Relaxed structures from a DFT study of SiClCH3 adsorbed on Si-terminated C54-TiSi2(111)

They can include metastable forms and reference structures, such as a clean host or a free molecule. Learned potentials proposed many of the starting structures, and made any amorphous part.

A slab (CClH3Si49Ti24), relaxed in rev-vdW-DF2 with the first 30 atoms held:
78
Lattice="11.8869 0 0 -3.2621 11.4608 0 0 0 22.5" pbc="T T F"
Si 0.07 2.651 6
Si 6.014 2.651 6
Si 2.945 6.471 6
Si 8.889 6.471 6
Si -0.123 10.292 6
Si 5.82 10.292 6
Si 3.042 1.896 6.934
Si 8.986 1.896 6.934
Si -0.026 5.716 6.934
Si 5.917 5.716 6.934
Si 2.849 9.536 6.934
Si 8.792 9.536 6.934
Ti 5.072 0.384 7.256
Ti 11.016 0.384 7.256
Ti 2.004 4.204 7.256
Ti 7.947 4.204 7.256
Ti -1.065 8.024 7.256
Ti 4.879 8.024 7.256
Ti -0.968 3.448 8.19
Ti 4.975 3.448 8.19
Ti 1.907 7.269 8.19
Ti 7.85 7.269 8.19
Ti -1.162 11.089 8.19
Ti 4.782 11.089 8.19
Si 1.062 1.936 8.512
Si 7.005 1.936 8.512
Si 3.937 5.757 8.512
Si 9.88 5.757 8.512
Si 0.868 9.577 8.512
Si 6.812 9.577 8.512
Si 3.98 1.232 9.44
Si 9.938 1.216 9.455
Si 0.924 5.032 9.456
Si 6.87 5.028 9.457
Si -2.154 8.844 9.456
Si 3.809 8.849 9.461
Si 2.916 3.467 9.732
Si 8.863 3.459 9.729
Si -0.157 7.271 9.73
Si 5.801 7.273 9.737
Si 2.702 11.085 9.715
Si 8.675 11.101 9.733
Si -0.053 2.703 10.541
Si 5.887 2.691 10.527
Si 2.827 6.516 10.542
Si 8.759 6.518 10.545
Si -0.243 10.342 10.536
Si 5.734 10.356 10.524
Ti 1.993 1.183 11.146
Ti 7.938 1.181 11.128
Ti -1.077 5.008 11.123
Ti 4.865 4.997 11.132
Ti 1.79 8.816 11.103
Ti 7.739 8.824 11.145
Ti 4.937 0.45 11.911
Ti 10.863 0.465 11.885
Ti 1.854 4.269 11.897
Ti 7.807 4.272 11.892
Ti -1.211 8.093 11.903
Ti 4.744 8.086 11.899
Si 3.802 2.748 12.261
Si 9.746 2.759 12.271
Si 0.746 6.574 12.25
Si 6.686 6.564 12.266
Si -2.343 10.409 12.262
Si 3.605 10.374 12.262
Si 0.194 2.617 12.901
Si 6.124 2.647 12.884
Si 3.087 6.428 12.897
Si 9.025 6.433 12.907
Si -0.04 10.258 12.886
Si 5.935 10.267 12.89
Si 2.071 10.972 14.237
H 1.886 8.502 14.674
C 2.116 9.395 15.27
Cl 5.698 0.954 15.748
H 3.118 9.283 15.712
H 1.388 9.487 16.09

A slab (CClH3Si49Ti24), relaxed in rev-vdW-DF2 with the first 30 atoms held:
78
Lattice="11.8869 0 0 -3.2621 11.4608 0 0 0 22.5" pbc="T T F"
Si 0.07 2.651 6
Si 6.014 2.651 6
Si 2.945 6.471 6
Si 8.889 6.471 6
Si -0.123 10.292 6
Si 5.82 10.292 6
Si 3.042 1.896 6.934
Si 8.986 1.896 6.934
Si -0.026 5.716 6.934
Si 5.917 5.716 6.934
Si 2.849 9.536 6.934
Si 8.792 9.536 6.934
Ti 5.072 0.384 7.256
Ti 11.016 0.384 7.256
Ti 2.004 4.204 7.256
Ti 7.947 4.204 7.256
Ti -1.065 8.024 7.256
Ti 4.879 8.024 7.256
Ti -0.968 3.448 8.19
Ti 4.975 3.448 8.19
Ti 1.907 7.269 8.19
Ti 7.85 7.269 8.19
Ti -1.162 11.089 8.19
Ti 4.782 11.089 8.19
Si 1.062 1.936 8.512
Si 7.005 1.936 8.512
Si 3.937 5.757 8.512
Si 9.88 5.757 8.512
Si 0.868 9.577 8.512
Si 6.812 9.577 8.512
Si 0.911 5.053 9.44
Si 4.003 1.209 9.461
Si 9.927 1.203 9.456
Si 6.869 5.036 9.455
Si 3.801 8.849 9.457
Si -2.145 8.852 9.456
Si 2.896 3.444 9.715
Si 8.869 3.46 9.733
Si -0.153 7.287 9.732
Si 5.795 7.279 9.729
Si 2.732 11.094 9.737
Si 8.662 11.091 9.73
Si -0.05 2.702 10.536
Si 5.927 2.716 10.524
Si 2.818 6.511 10.527
Si 8.765 6.523 10.541
Si -0.242 10.336 10.542
Si 5.691 10.338 10.545
Ti 1.983 1.176 11.103
Ti 7.932 1.184 11.145
Ti -1.075 5.003 11.146
Ti 4.869 5.001 11.128
Ti 1.797 8.818 11.132
Ti 7.742 8.829 11.123
Ti 4.938 0.446 11.899
Ti 10.87 0.453 11.903
Ti 1.868 4.271 11.911
Ti 7.794 4.286 11.885
Ti -1.215 8.09 11.897
Ti 4.738 8.093 11.892
Si 3.798 2.734 12.262
Si 9.738 2.769 12.263
Si 0.733 6.568 12.261
Si 6.677 6.579 12.271
Si -2.323 10.394 12.25
Si 3.617 10.385 12.266
Si 0.154 2.618 12.884
Si 6.128 2.627 12.89
Si 9.012 6.438 12.901
Si 3.055 6.469 12.884
Si 0.019 10.248 12.897
Si 5.956 10.254 12.907
Si 2.261 3.337 14.236
H 2.098 0.864 14.675
C 2.31 1.761 15.271
H 3.31 1.663 15.723
Cl 2.618 4.779 15.75
H 1.574 1.843 16.085

A slab (CClH3Si49Ti24), relaxed in rev-vdW-DF2 with the first 30 atoms held:
78
Lattice="11.8869 0 0 -3.2621 11.4608 0 0 0 22.5" pbc="T T F"
Si 0.07 2.651 6
Si 6.014 2.651 6
Si 2.945 6.471 6
Si 8.889 6.471 6
Si -0.123 10.292 6
Si 5.82 10.292 6
Si 3.042 1.896 6.934
Si 8.986 1.896 6.934
Si -0.026 5.716 6.934
Si 5.917 5.716 6.934
Si 2.849 9.536 6.934
Si 8.792 9.536 6.934
Ti 5.072 0.384 7.256
Ti 11.016 0.384 7.256
Ti 2.004 4.204 7.256
Ti 7.947 4.204 7.256
Ti -1.065 8.024 7.256
Ti 4.879 8.024 7.256
Ti -0.968 3.448 8.19
Ti 4.975 3.448 8.19
Ti 1.907 7.269 8.19
Ti 7.85 7.269 8.19
Ti -1.162 11.089 8.19
Ti 4.782 11.089 8.19
Si 1.062 1.936 8.512
Si 7.005 1.936 8.512
Si 3.937 5.757 8.512
Si 9.88 5.757 8.512
Si 0.868 9.577 8.512
Si 6.812 9.577 8.512
Si 3.786 8.873 9.44
Si 3.992 1.211 9.456
Si 9.938 1.208 9.457
Si 0.915 5.024 9.456
Si 6.878 5.029 9.461
Si -2.143 8.856 9.455
Si 2.912 3.451 9.73
Si 8.869 3.453 9.737
Si -0.143 7.28 9.733
Si 5.771 7.264 9.714
Si 2.722 11.107 9.732
Si 8.67 11.1 9.729
Si -0.059 2.698 10.545
Si 5.895 2.695 10.542
Si 2.826 6.523 10.537
Si 8.801 6.535 10.524
Si -0.247 10.343 10.541
Si 5.694 10.331 10.527
Ti 1.991 1.188 11.124
Ti 7.934 1.177 11.132
Ti -1.08 5.004 11.145
Ti 4.858 4.996 11.103
Ti 1.8 8.823 11.146
Ti 7.744 8.821 11.128
Ti 4.922 0.449 11.897
Ti 10.875 0.452 11.892
Ti 1.858 4.272 11.903
Ti 7.812 4.266 11.899
Ti -1.218 8.106 11.885
Ti 4.744 8.09 11.91
Si 9.754 2.744 12.267
Si 3.814 2.754 12.25
Si 0.726 6.589 12.263
Si 6.672 6.555 12.264
Si -2.335 10.399 12.271
Si 3.608 10.388 12.26
Si 0.206 2.612 12.907
Si 6.156 2.607 12.897
Si 3.028 6.434 12.886
Si 9.002 6.447 12.89
Si 0 10.258 12.901
Si 5.929 10.29 12.883
Si 5.115 7.151 14.238
H 5.007 4.674 14.668
C 5.2 5.574 15.268
H 6.202 5.497 15.717
Cl 5.398 8.599 15.761
H 4.464 5.637 16.083

A slab (CClH3Si49Ti24), relaxed in rev-vdW-DF2 with the first 30 atoms held:
78
Lattice="11.8869 0 0 -3.2621 11.4608 0 0 0 22.5" pbc="T T F"
Si 0.07 2.651 6
Si 6.014 2.651 6
Si 2.945 6.471 6
Si 8.889 6.471 6
Si -0.123 10.292 6
Si 5.82 10.292 6
Si 3.042 1.896 6.934
Si 8.986 1.896 6.934
Si -0.026 5.716 6.934
Si 5.917 5.716 6.934
Si 2.849 9.536 6.934
Si 8.792 9.536 6.934
Ti 5.072 0.384 7.256
Ti 11.016 0.384 7.256
Ti 2.004 4.204 7.256
Ti 7.947 4.204 7.256
Ti -1.065 8.024 7.256
Ti 4.879 8.024 7.256
Ti -0.968 3.448 8.19
Ti 4.975 3.448 8.19
Ti 1.907 7.269 8.19
Ti 7.85 7.269 8.19
Ti -1.162 11.089 8.19
Ti 4.782 11.089 8.19
Si 1.062 1.936 8.512
Si 7.005 1.936 8.512
Si 3.937 5.757 8.512
Si 9.88 5.757 8.512
Si 0.868 9.577 8.512
Si 6.812 9.577 8.512
Si 9.923 1.233 9.44
Si 3.994 1.216 9.455
Si 0.926 5.028 9.457
Si 6.867 5.032 9.456
Si -2.134 8.849 9.461
Si 3.79 8.844 9.456
Si 2.92 3.459 9.729
Si 8.86 3.467 9.732
Si -0.143 7.274 9.737
Si 5.787 7.271 9.73
Si 2.732 11.1 9.733
Si 8.646 11.084 9.714
Si -0.056 2.691 10.527
Si 5.89 2.703 10.541
Si 2.816 6.518 10.545
Si 8.77 6.516 10.542
Si 5.701 10.343 10.537
Si -0.21 10.355 10.524
Ti 1.994 1.181 11.128
Ti 7.937 1.183 11.146
Ti -1.078 4.997 11.132
Ti 4.867 5.008 11.123
Ti 1.795 8.824 11.145
Ti 7.733 8.816 11.103
Ti 10.881 0.45 11.91
Ti 4.919 0.465 11.885
Ti 1.863 4.273 11.892
Ti 7.797 4.269 11.897
Ti -1.2 8.086 11.899
Ti 4.733 8.092 11.903
Si 9.745 2.747 12.26
Si 3.802 2.759 12.271
Si 0.742 6.564 12.266
Si 6.69 6.574 12.25
Si -2.34 10.375 12.263
Si 3.601 10.409 12.262
Si 0.179 2.649 12.884
Si 6.137 2.617 12.901
Si 3.081 6.433 12.907
Si 9.032 6.426 12.897
Si -0.009 10.267 12.89
Si 5.903 10.254 12.887
Si 7.993 10.975 14.239
H 7.886 8.498 14.668
C 8.076 9.398 15.268
H 9.077 9.321 15.721
Cl 11.545 0.962 15.759
H 7.337 9.46 16.082

A slab (CClH3Si49Ti24), relaxed in rev-vdW-DF2 with the first 30 atoms held:
78
Lattice="11.8869 0 0 -3.2621 11.4608 0 0 0 22.5" pbc="T T F"
Si 0.07 2.651 6
Si 6.014 2.651 6
Si 2.945 6.471 6
Si 8.889 6.471 6
Si -0.123 10.292 6
Si 5.82 10.292 6
Si 3.042 1.896 6.934
Si 8.986 1.896 6.934
Si -0.026 5.716 6.934
Si 5.917 5.716 6.934
Si 2.849 9.536 6.934
Si 8.792 9.536 6.934
Ti 5.072 0.384 7.256
Ti 11.016 0.384 7.256
Ti 2.004 4.204 7.256
Ti 7.947 4.204 7.256
Ti -1.065 8.024 7.256
Ti 4.879 8.024 7.256
Ti -0.968 3.448 8.19
Ti 4.975 3.448 8.19
Ti 1.907 7.269 8.19
Ti 7.85 7.269 8.19
Ti -1.162 11.089 8.19
Ti 4.782 11.089 8.19
Si 1.062 1.936 8.512
Si 7.005 1.936 8.512
Si 3.937 5.757 8.512
Si 9.88 5.757 8.512
Si 0.868 9.577 8.512
Si 6.812 9.577 8.512
Si 3.978 1.235 9.434
Si 9.94 1.212 9.455
Si 0.921 5.032 9.457
Si 6.869 5.031 9.459
Si -2.15 8.847 9.454
Si 3.807 8.85 9.459
Si 2.917 3.465 9.732
Si 8.862 3.454 9.732
Si -0.154 7.275 9.73
Si 5.8 7.276 9.739
Si 2.717 11.09 9.718
Si 8.674 11.095 9.729
Si -0.057 2.705 10.539
Si 5.895 2.691 10.536
Si 2.83 6.512 10.54
Si 8.759 6.517 10.543
Si 5.721 10.347 10.529
Si -0.23 10.357 10.565
Ti 1.979 1.188 11.123
Ti 7.942 1.18 11.123
Ti -1.082 5.005 11.126
Ti 4.862 4.995 11.137
Ti 1.794 8.809 11.104
Ti 7.745 8.825 11.142
Ti 4.946 0.442 11.907
Ti 10.874 0.454 11.889
Ti 1.855 4.271 11.895
Ti 7.805 4.266 11.897
Ti -1.219 8.074 11.905
Ti 4.739 8.089 11.9
Si 3.791 2.742 12.241
Si -2.311 10.407 12.25
Si 3.597 10.375 12.239
Si 9.747 2.751 12.271
Si 0.739 6.566 12.253
Si 6.682 6.564 12.265
Si 0.198 2.613 12.898
Si 6.131 2.624 12.891
Si 9.018 6.42 12.906
Si 3.067 6.452 12.902
Si 0.005 10.131 12.921
Si 5.921 10.272 12.892
Si 1.667 11.369 14.343
H 3.503 1.706 15.3
Cl 2.55 9.785 15.421
C 4.173 0.944 15.723
H 4.974 1.452 16.284
H 3.617 0.306 16.426
